Relaxed crystal structures

CaNb2Ru3 (P4/mmm), relaxed in r2SCAN:
{"group": "P4/mmm", "cell": {"a": 3.185, "c": 10.195}, "sites": [["Ca", "1a", 0, 0, 0], ["Nb", "2g", 0, 0, 0.3385], ["Ru", "1d", 0.5, 0.5, 0.5], ["Ru", "2h", 0.5, 0.5, 0.2073]]}

CaNb2Tc3 (P4/mmm), relaxed in r2SCAN:
{"group": "P4/mmm", "cell": {"a": 3.204, "c": 10.257}, "sites": [["Ca", "1a", 0, 0, 0], ["Nb", "2g", 0, 0, 0.3412], ["Tc", "1d", 0.5, 0.5, 0.5], ["Tc", "2h", 0.5, 0.5, 0.2066]]}

CaNb2Tc3 (P4/mmm), relaxed in PBEsol:
{"group": "P4/mmm", "cell": {"a": 3.182, "c": 10.138}, "sites": [["Ca", "1a", 0, 0, 0], ["Nb", "2g", 0, 0, 0.3412], ["Tc", "1d", 0.5, 0.5, 0.5], ["Tc", "2h", 0.5, 0.5, 0.2056]]}

Nb2AuAl3 (P4/mmm), relaxed in r2SCAN:
{"group": "P4/mmm", "cell": {"a": 2.855, "c": 12.114}, "sites": [["Au", "1a", 0, 0, 0], ["Nb", "2g", 0, 0, 0.3275], ["Al", "1d", 0.5, 0.5, 0.5], ["Al", "2h", 0.5, 0.5, 0.1605]]}

Nb2Ru3Zn (Cmmm), relaxed in r2SCAN:
{"group": "Cmmm", "cell": {"a": 4.344, "b": 13.025, "c": 3.174}, "sites": [["Nb", "4i", 0, 0.341, 0], ["Ru", "2c", 0.5, 0, 0.5], ["Ru", "4j", 0, 0.1704, 0.5], ["Zn", "2a", 0, 0, 0]]}

Nb2Ru3Zn (P-3m1), relaxed in r2SCAN:
{"group": "P-3m1", "cell": {"a": 4.378, "c": 5.396}, "sites": [["Zn", "1a", 0, 0, 0], ["Nb", "2d", "1/3", "2/3", 0.3143], ["Ru", "1b", 0, 0, 0.5], ["Ru", "2d", "1/3", "2/3", 0.8227]]}

LiNb2Ru3 (P-3m1), relaxed in r2SCAN:
{"group": "P-3m1", "cell": {"a": 4.376, "c": 5.305}, "sites": [["Li", "1a", 0, 0, 0], ["Nb", "2d", "1/3", "2/3", 0.3139], ["Ru", "1b", 0, 0, 0.5], ["Ru", "2d", "1/3", "2/3", 0.8226]]}
